Relaxed structures from a DFT study of perovskite KTaO3; (001) film at +1% biaxial strain

They can include metastable forms, forms that only their symmetry keeps from distorting, and reference structures, such as a clean host or a free molecule. Many lattices were held, and may come from another functional. Learned potentials proposed many of the starting structures, and made any amorphous part.

A crystal, started in the perovskite structure (KTaO3), loosely relaxed in PBEsol while clamped as a (001) film:
{"group": "Pma2", "cell": {"a": 7.943, "b": 4.027, "c": 4.027}, "sites": [["K", "2b", 0, 0.5, 0.9999], ["O", "2a", 0, 0, 0.4884], ["O", "2c", 0.25, 0.0013, 0.9891], ["O", "2c", 0.25, 0.5017, 0.4915], ["Ta", "2c", 0.25, 0.9935, 0.5063]]}

A crystal, started in the perovskite structure (KTaO3), relaxed in PBEsol while clamped as a (001) film:
{"group": "Amm2", "cell": {"a": 3.97, "b": 5.694, "c": 5.694}, "sites": [["K", "2a", 0, 0, 0.9939], ["O", "2a", 0, 0, 0.5047], ["O", "4e", 0.5, 0.249, 0.253], ["Ta", "2b", 0.5, 0, 0.4878]]}

A crystal, started in the perovskite structure (KTaO3), relaxed in r2SCAN+rVV10 while clamped as a (001) film:
{"group": "Amm2", "cell": {"a": 3.966, "b": 5.688, "c": 5.688}, "sites": [["K", "2a", 0, 0, 0.9947], ["O", "2a", 0, 0, 0.5039], ["O", "4e", 0.5, 0.249, 0.2526], ["Ta", "2b", 0.5, 0, 0.4888]]}

A crystal, started in the perovskite structure (KTaO3), relaxed in LDA while clamped as a (001) film:
{"group": "Amm2", "cell": {"a": 3.943, "b": 5.652, "c": 5.652}, "sites": [["K", "2a", 0, 0, 0.9955], ["O", "2a", 0, 0, 0.5027], ["O", "4e", 0.5, 0.2496, 0.251], ["Ta", "2b", 0.5, 0, 0.4923]]}
